Relaxed point defects in Bi2OSe2 (P4/nmm)

Each is one defect in a periodic cell, named by the atoms that it adds and removes. Nearby atoms may have rearranged, and its site needn't be the most stable one. Unless it was free, the lattice is the bulk crystal's, which may come from another functional.

Ni in place of one Bi atom (Bi31NiO16Se32, charge -1, atomic moments summing to 1.8 μB), loosely relaxed in r2SCAN+rVV10:
80
Lattice="8.0802 8.0802 0 -8.0802 8.0802 0 0 0 14.6206" pbc="T T T"
Bi 1.01 1.015 1.215
Bi -3.028 5.055 1.168
Bi 1.012 5.061 1.188
Bi 5.05 5.055 1.165
Bi -3.027 9.096 1.186
Bi 1.011 9.095 1.198
Bi 5.048 9.095 1.186
Bi 1.011 13.134 1.188
Se -1.011 3.028 2.701
Se 3.019 3.026 2.696
Se -5.055 7.074 2.687
Se -1.014 7.07 2.683
Se 3.025 7.07 2.684
Se 7.065 7.072 2.693
Se -1.015 11.11 2.681
Se 3.029 11.111 2.681
Bi -5.052 7.065 5.331
Bi -1.009 7.054 5.323
Bi 3.043 7.054 5.323
Bi -5.06 11.085 5.347
Bi -1.012 11.108 5.32
Bi 3.046 11.107 5.32
Bi -0.989 15.148 5.339
Bi -0.984 3.003 5.354
Se -3.027 5.03 5.876
Se 1.004 5.038 5.877
Se -7.073 9.054 5.917
Se -3.038 9.075 5.873
Se 1.002 9.08 5.857
Se 5.041 9.074 5.874
Se -3.047 13.11 5.881
Se 1.003 13.112 5.872
Se -1.019 7.065 8.798
Se 3.053 7.062 8.804
Se -1.032 11.12 8.803
Se 3.057 11.125 8.802
Se -0.786 2.789 8.85
Se -5.16 7.174 8.877
Se -5.267 10.88 8.858
Se -0.859 15.298 8.868
Bi 0.995 4.955 9.295
Bi -3.089 5.122 9.267
Bi 5.092 5.107 9.272
Bi -3.099 9.124 9.297
Bi 1.006 9.086 9.294
Bi 5.112 9.127 9.296
Bi 0.995 13.199 9.297
Ni 0.993 1.071 9.455
Se 1.012 1.013 11.853
Se -3.035 5.07 11.905
Se 5.071 5.07 11.905
Se -3.021 9.103 11.948
Se 1.017 9.099 11.93
Se 5.053 9.105 11.948
Se 1.014 13.133 11.95
Se 1.013 5.053 11.951
Bi -0.964 2.987 13.331
Bi 2.973 2.982 13.33
Bi -5.097 7.117 13.33
Bi 7.117 7.122 13.33
Bi -1.021 7.065 13.378
Bi 3.036 7.066 13.378
Bi -1.02 11.123 13.382
Bi 3.038 11.124 13.38
O -1 1.017 14.613
O -3.03 3.032 14.588
O 1.008 3.023 14.601
O -5.054 5.054 14.604
O -1.005 5.056 14.602
O 3.025 5.055 14.601
O -7.071 7.081 14.599
O -3.031 7.081 14.588
O 1.009 7.078 14.602
O 5.049 7.081 14.588
O -5.06 9.096 14.612
O -1.006 9.096 14.616
O 3.029 9.096 14.616
O -3.032 11.111 14.587
O 1.009 11.112 14.603
O -1.005 13.134 14.603

Ni in place of one Bi atom (Bi31NiO16Se32, charge +1, atomic moments summing to 1.7 μB), relaxed in r2SCAN+rVV10:
80
Lattice="8.0802 8.0802 0 -8.0802 8.0802 0 0 0 14.6206" pbc="T T T"
O 3.022 5.013 0.014
O 5.04 7.045 0
O -1.039 9.073 0.006
O 3.01 9.065 0.009
O -3.068 11.109 0.004
O 0.978 11.101 0.002
O 5.034 11.108 0
O -1.041 13.137 0.012
O 3.018 13.135 0.016
Bi 1.002 1.01 1.164
Bi 0.965 5.005 1.222
Bi -3.082 9.052 1.224
Bi 0.976 9.062 1.225
Bi 5.027 9.085 1.223
Bi 0.996 13.11 1.222
Bi -3.057 5.024 1.252
Bi 5.025 5.03 1.253
Se -1.021 3.009 2.688
Se 2.994 3.004 2.703
Se -5.084 7.075 2.714
Se -1.025 7.06 2.657
Se 3.013 7.059 2.673
Se 7.06 7.076 2.702
Se -1.026 11.106 2.678
Se 3.008 11.101 2.665
Bi -0.972 7.09 5.304
Bi 3.055 7.091 5.318
Bi -0.97 11.131 5.325
Bi 3.054 11.13 5.312
Bi -0.977 15.168 5.306
Bi -0.972 3.06 5.359
Bi -5.009 7.089 5.377
Bi -5.014 11.137 5.355
Se 1.078 5.09 5.846
Se -2.965 5.071 5.856
Se -2.961 9.123 5.861
Se 1.072 9.118 5.867
Se 5.119 9.116 5.881
Se -2.949 13.183 5.879
Se 1.065 13.171 5.891
Se -6.981 9.142 6.229
Se -0.831 2.967 8.649
Ni 1.017 1.282 8.725
Se -0.945 7.101 8.746
Se 3.099 11.144 8.743
Se -4.987 7.1 8.752
Se 3.123 7.09 8.797
Se -5.066 11.058 8.757
Se -0.943 11.138 8.807
Bi -3.02 5.106 9.23
Bi 0.962 5.037 9.28
Bi 4.938 4.977 9.303
Bi -3.052 9.089 9.31
Bi 0.998 9.108 9.298
Bi 5.049 9.165 9.327
Bi 1.056 13.173 9.338
Se -0.471 15.666 9.558
Se 0.774 0.781 11.124
Se -3.055 5.049 11.914
Se 0.972 5.005 11.928
Se 4.998 5.014 11.938
Se -3.055 9.074 11.949
Se 0.981 9.071 11.957
Se 4.958 9.124 11.963
Se 1.038 13.047 11.967
Bi -1.092 3.053 13.393
Bi 3.075 3.082 13.429
Bi -5.032 6.991 13.398
Bi -1.036 7.049 13.386
Bi 7.021 7.032 13.446
Bi 2.99 7.071 13.395
Bi -1.019 11.071 13.397
Bi 2.998 11.077 13.377
O 0.982 2.996 14.563
O -1.046 5.017 14.618
O -3.068 7.044 14.613
O 0.983 7.042 14.612
O -5.082 9.074 14.588
O 7.056 9.061 14.591
O 0.973 15.15 14.576

Ni in place of one Bi atom (Bi31NiO16Se32, charge +3, atomic moments summing to 1.8 μB), loosely relaxed in r2SCAN+rVV10:
80
Lattice="8.0802 8.0802 0 -8.0802 8.0802 0 0 0 14.6206" pbc="T T T"
O -0.983 1.005 0.011
O -3.004 3.039 0.032
O -0.998 5.028 0.04
O 3.068 5.026 0.038
O -5.012 5.07 0.037
O -3.003 7.058 0.023
O 1.04 7.052 0.014
O 5.076 7.053 0.032
O -0.983 9.085 0.021
O 3.062 9.086 0.023
O -3.001 11.115 0.027
O 1.041 11.118 0.016
O -0.997 13.147 0.043
Bi -7.052 9.086 1.191
Bi -2.985 5.032 1.308
Bi 1.041 5.056 1.258
Bi -2.973 9.086 1.256
Bi 1.054 9.088 1.253
Bi 5.094 9.087 1.272
Bi -2.984 13.143 1.31
Bi 1.042 13.118 1.26
Se -1.014 3.027 2.701
Se -5.032 7.07 2.695
Se -0.996 7.064 2.671
Se 3.03 7.055 2.681
Se -5.031 11.106 2.688
Se -0.994 11.109 2.671
Se 3.033 11.116 2.682
Se -1.015 15.138 2.704
Bi 2.995 3.027 5.293
Bi -1.122 3.064 5.342
Bi 6.962 7.024 5.345
Bi -5.086 7.062 5.299
Bi -1.033 7.069 5.318
Bi 2.97 7.062 5.331
Bi -1.032 11.099 5.32
Bi 2.972 11.105 5.328
Se 0.822 1.008 5.902
Se 0.91 5.019 5.906
Se 4.918 5 5.93
Se -3.165 5.09 5.926
Se -3.13 9.087 5.901
Se 0.919 9.085 5.898
Se 4.923 9.084 5.901
Se 0.908 13.148 5.91
Ni 0.804 1.005 8.269
Se -1.06 7.045 8.746
Se -1.039 11.16 8.745
Se -1.015 2.943 8.788
Se 2.968 7.039 8.791
Se 7.082 7.18 8.796
Se 2.968 11.144 8.8
Se 2.682 2.752 8.942
Se -5.425 7.435 9.021
Bi -2.958 4.958 9.305
Bi 0.963 5.064 9.348
Bi 5.132 5.159 9.306
Bi -2.818 9.104 9.319
Bi 1.069 9.093 9.323
Bi 5.07 9.098 9.343
Bi 0.98 13.146 9.359
Se -6.297 9.18 10.423
Se -2.97 5.026 11.939
Se -2.913 9.095 11.942
Se -2.97 13.149 11.939
Se 1.045 5.003 11.967
Se 1.069 9.088 11.968
Se 5.092 9.091 11.976
Se 1.039 13.157 11.977
Bi -0.976 7.073 13.423
Bi 3.049 7.083 13.422
Bi -0.974 11.098 13.423
Bi 3.049 11.086 13.419
Bi -1.061 3.087 13.474
Bi -4.966 7.005 13.506
Bi -4.965 11.165 13.51
Bi -1.06 15.084 13.474
O 1.049 2.996 14.594
O -7.031 7.095 14.595
O -5.026 9.085 14.617

Ni in place of one Bi atom (Bi31NiO16Se32, charge -3), loosely relaxed in r2SCAN+rVV10:
80
Lattice="8.0802 8.0802 0 -8.0802 8.0802 0 0 0 14.6206" pbc="T T T"
O -1.005 1.017 0.013
O 1.007 3.044 0.019
O -0.998 5.107 0.016
O 3.022 5.11 0.022
O 1.008 7.104 0.004
O -5.051 9.1 0.011
O -1.01 9.113 0.013
O 3.032 9.113 0.014
Bi -3.001 5.057 1.178
Bi 1.012 5.068 1.207
Bi 5.028 5.055 1.18
Bi -7.069 9.084 1.235
Bi -3.024 9.127 1.201
Bi 1.014 9.123 1.197
Bi 5.053 9.127 1.201
Bi 1.017 13.152 1.198
Se -1.007 3.017 2.711
Se 3.013 3.021 2.708
Se -5.072 7.066 2.709
Se -1.026 7.076 2.723
Se 3.022 7.088 2.723
Se 7.075 7.074 2.709
Se -1.019 11.114 2.713
Se 3.023 11.119 2.713
Bi -0.971 2.968 5.391
Bi -5.065 7.032 5.373
Bi -1.018 7.03 5.368
Bi 3.041 7.034 5.365
Bi -5.084 11.047 5.388
Bi -1.025 11.074 5.361
Bi 3.042 11.075 5.362
Bi -0.994 15.112 5.372
Se -3.015 4.987 5.837
Se -3.049 9.038 5.846
Se 5.052 9.045 5.841
Se 1.004 9.053 5.843
Se -3.061 13.07 5.835
Se 1.001 13.066 5.84
Se 1.008 5.02 5.865
Se -7.072 8.992 5.955
Se -0.915 2.878 8.684
Se -5.133 10.969 8.679
Se -5.057 7.002 8.755
Se -1.047 7.079 8.782
Se 3.071 7.084 8.786
Se -1.024 11.045 8.766
Se 3.044 11.045 8.775
Se -0.995 15.089 8.752
Bi -3.022 5.034 9.213
Bi -3.03 13.118 9.213
Bi 1.01 4.955 9.328
Bi -3.16 9.096 9.266
Bi 1.007 9.069 9.284
Bi 5.183 9.1 9.269
Bi 1.007 13.21 9.265
Ni 1.021 2.378 9.826
Se 1.017 1.173 11.842
Se -3.017 5.081 11.909
Se 5.067 5.082 11.913
Se -3.079 9.139 11.947
Se 1.019 9.116 11.937
Se 5.106 9.127 11.949
Se 1.021 13.179 11.938
Se 1.022 5.144 12.011
Bi -0.913 2.924 13.298
Bi -5.156 11.002 13.299
Bi -5.054 7.089 13.358
Bi -1.009 7.052 13.393
Bi 3.026 7.05 13.394
Bi 7.068 7.081 13.361
Bi -1.042 11.134 13.384
Bi 3.059 11.133 13.383
O -5.045 5.063 14.615
O -7.069 7.078 14.61
O -3.048 7.084 14.606
O 5.071 7.083 14.606
O -3.008 11.117 14.619
O 1.011 11.129 14.606
O 5.036 11.115 14.614
O -1.012 13.144 14.616

Ni in place of one Bi atom (Bi31NiO16Se32, charge -2, atomic moments summing to 0.9 μB), loosely relaxed in r2SCAN+rVV10:
80
Lattice="8.0802 8.0802 0 -8.0802 8.0802 0 0 0 14.6206" pbc="T T T"
O -1.011 1.017 0.018
O 1.005 3.045 0.022
O -1.004 5.102 0.013
O 3.02 5.102 0.013
O -5.057 9.095 0.012
O -1.016 9.104 0.005
O 3.032 9.105 0.007
Bi -3.004 5.055 1.188
Bi 1.01 5.073 1.209
Bi 5.024 5.054 1.185
Bi -7.072 9.07 1.23
Bi -3.024 9.122 1.203
Bi 1.009 9.118 1.194
Bi 5.045 9.118 1.207
Bi 1.008 13.145 1.202
Se -1.011 3.021 2.69
Se 3.014 3.023 2.677
Se -5.069 7.067 2.698
Se -1.025 7.08 2.703
Se 3.021 7.086 2.707
Se -1.023 11.108 2.703
Se 3.016 11.111 2.702
Se -1.012 15.144 2.7
Bi -0.985 2.978 5.347
Bi -5.062 7.045 5.345
Bi -1.02 7.043 5.342
Bi 3.044 7.046 5.347
Bi -5.068 11.059 5.334
Bi -1.022 11.079 5.347
Bi 3.046 11.079 5.349
Bi -0.994 15.127 5.348
Se -3.015 4.996 5.84
Se 1.003 5.021 5.839
Se -3.051 9.046 5.842
Se 5.056 9.052 5.849
Se -3.058 13.08 5.837
Se -7.074 9.01 5.927
Se 0.999 9.056 5.85
Se 1 13.077 5.856
Se -5.12 11.007 8.625
Se -0.877 2.896 8.679
Se -5.064 7.027 8.802
Se -1.024 7.077 8.788
Se 3.063 7.085 8.789
Se -1.042 11.058 8.786
Se 3.078 11.057 8.791
Se -0.973 15.124 8.808
Bi -3.06 5.073 9.231
Bi -2.985 13.171 9.226
Bi 1.019 4.984 9.312
Bi -3.141 9.101 9.274
Bi 1.015 9.1 9.294
Bi 5.171 9.111 9.287
Bi 1.012 13.179 9.297
Ni 1.072 2.242 9.879
Se 0.992 1.102 11.919
Se -3.031 5.086 11.917
Se 5.073 5.09 11.914
Se -3.078 9.137 11.941
Se 1.016 9.116 11.94
Se 1.017 5.107 11.981
Se 5.099 9.13 11.953
Se 1.016 13.16 11.951
Bi -0.934 2.935 13.338
Bi -5.144 11.013 13.335
Bi -5.046 7.062 13.372
Bi -1.012 7.051 13.387
Bi 3.026 7.05 13.386
Bi 7.061 7.066 13.367
Bi -1.042 11.125 13.378
Bi 3.051 11.122 13.382
O -5.048 5.063 14.617
O -3.049 7.078 14.605
O 1.007 7.095 14.611
O 5.062 7.08 14.607
O -3.018 11.114 14.613
O 1.008 11.121 14.605
O 5.034 11.113 14.617
O -1.016 13.139 14.616
O 1.008 15.148 14.617

Ni in place of one Bi atom (Bi31NiO16Se32, atomic moments summing to 1 μB), loosely relaxed in r2SCAN+rVV10:
80
Lattice="8.0802 8.0802 0 -8.0802 8.0802 0 0 0 14.6206" pbc="T T T"
Bi 1.011 1.011 1.247
Bi -3.025 5.057 1.168
Bi 1.013 5.069 1.194
Bi 5.05 5.055 1.166
Bi -3.02 9.097 1.196
Bi 1.011 9.097 1.21
Bi 5.042 9.094 1.197
Bi 1.011 13.126 1.2
Se -1.013 3.039 2.67
Se 3.031 3.037 2.671
Se -5.044 7.067 2.66
Se -1.011 7.072 2.673
Se 3.025 7.07 2.674
Se 7.059 7.061 2.66
Se -1.013 11.109 2.669
Se 3.029 11.111 2.671
Bi -0.988 3.002 5.311
Bi -5.045 7.063 5.301
Bi -1.006 7.056 5.312
Bi 3.041 7.055 5.313
Bi -5.057 11.086 5.313
Bi -1.006 11.104 5.307
Bi 3.043 11.103 5.309
Bi -0.999 15.144 5.3
Se -7.082 9.046 5.821
Se -3.032 5.03 5.886
Se 0.994 5.03 5.892
Se 5.028 5.027 5.884
Se -3.04 9.078 5.88
Se 0.998 9.08 5.868
Se 5.031 9.076 5.881
Se 0.997 13.122 5.873
Se -1.012 7.069 8.803
Se 3.041 7.065 8.805
Se -1.015 11.154 8.784
Se 3.047 11.155 8.786
Se -0.676 2.677 8.858
Se -5.194 7.255 8.885
Se 7.235 7.266 8.88
Se -5.394 10.743 8.862
Bi 1.007 4.975 9.321
Bi -3.132 5.178 9.295
Bi 5.151 5.177 9.299
Bi -3.049 9.137 9.318
Bi 1.007 9.094 9.297
Bi 5.06 9.138 9.318
Bi 1.011 13.172 9.315
Ni 0.993 1.007 9.442
Se -7.069 9.073 11.842
Se -3.05 5.077 11.913
Se 5.08 5.079 11.913
Se -3.029 9.106 11.949
Se 1.018 9.101 11.927
Se 1.018 5.04 11.95
Se 5.058 9.105 11.951
Se 1.018 13.14 11.95
Bi -0.964 2.98 13.359
Bi 2.974 2.975 13.357
Bi -5.099 7.113 13.354
Bi -1.02 7.071 13.388
Bi 3.036 7.072 13.389
Bi -1.017 11.121 13.392
Bi 3.035 11.121 13.392
Bi -0.962 15.197 13.353
O -0.995 1.017 14.619
O -3.03 3.029 14.589
O 1.01 3.017 14.604
O -1 5.058 14.596
O 3.023 5.057 14.597
O -7.07 7.083 14.608
O -3.025 7.086 14.59
O 1.01 7.078 14.598
O 5.045 7.085 14.591
O -5.063 9.097 14.618
O -1.002 9.095 14.614
O 3.028 9.094 14.615
O -3.03 11.109 14.587
O 1.01 11.109 14.604
O -0.998 13.132 14.606
O 3.023 13.133 14.607

Ni in place of one Bi atom (Bi31NiO16Se32, charge +2, atomic moments summing to 0.9 μB), loosely relaxed in r2SCAN+rVV10:
80
Lattice="8.0802 8.0802 0 -8.0802 8.0802 0 0 0 14.6206" pbc="T T T"
O -1.047 5.023 0.008
O 3.023 5.018 0.02
O -5.058 5.06 0.02
O -3.063 7.048 0.002
O 5.044 7.048 0.007
O -1.038 9.08 0.009
O 3.013 9.071 0.009
O -3.062 11.113 0.009
O 0.982 11.109 0.004
O 5.032 11.116 0.005
O -1.044 13.145 0.02
Bi 0.996 1.011 1.168
Bi 0.969 5.018 1.236
Bi -3.072 9.06 1.241
Bi 0.977 9.067 1.233
Bi 5.022 9.091 1.232
Bi 0.999 13.111 1.234
Bi -3.059 5.032 1.27
Bi 5.024 5.029 1.269
Se -1.023 3.012 2.691
Se 2.996 3.009 2.702
Se -5.084 7.081 2.723
Se -1.024 7.065 2.657
Se 3.015 7.063 2.679
Se 7.052 7.074 2.717
Se -1.024 11.109 2.685
Se 3.009 11.105 2.668
Bi -0.973 7.092 5.296
Bi 3.05 7.084 5.326
Bi -0.971 11.132 5.334
Bi 3.046 11.133 5.315
Bi -5.001 11.153 5.349
Bi -1.005 15.152 5.315
Bi -0.994 3.071 5.351
Bi -4.994 7.073 5.378
Se 1.06 5.077 5.833
Se -2.977 5.076 5.857
Se -2.964 9.118 5.857
Se 1.061 9.112 5.872
Se 5.102 9.113 5.877
Se -2.957 13.173 5.925
Se 1.052 13.178 5.892
Se -7.005 9.132 6.28
Se -0.861 2.971 8.621
Ni 1.046 1.316 8.667
Se -4.941 7.046 8.737
Se -0.941 7.079 8.74
Se -5.113 10.964 8.692
Se 3.096 11.13 8.736
Se 3.124 7.042 8.806
Se -0.947 11.129 8.818
Bi -3.009 5.081 9.238
Bi 4.877 4.916 9.329
Bi 0.968 5.025 9.27
Bi -3.048 9.072 9.31
Bi 1.009 9.124 9.308
Bi 5.029 9.168 9.323
Bi 1.094 13.143 9.329
Se -0.406 15.726 9.436
Se 0.803 0.846 10.979
Se 0.971 4.996 11.915
Se 5.01 5.029 11.935
Se -3.05 5.06 11.917
Se -3.06 9.078 11.945
Se 4.979 9.122 11.948
Se 0.986 9.076 11.958
Se 1.041 13.084 11.952
Bi -1.1 3.077 13.411
Bi -5.014 6.993 13.416
Bi -1.035 7.056 13.395
Bi 2.984 7.074 13.403
Bi -1.017 11.068 13.405
Bi 2.997 11.083 13.386
Bi 3.067 3.074 13.457
Bi 7.011 7.026 13.479
O 0.984 2.999 14.572
O 0.985 7.045 14.615
O -5.079 9.082 14.601
O 7.058 9.066 14.594
O 0.974 15.16 14.58
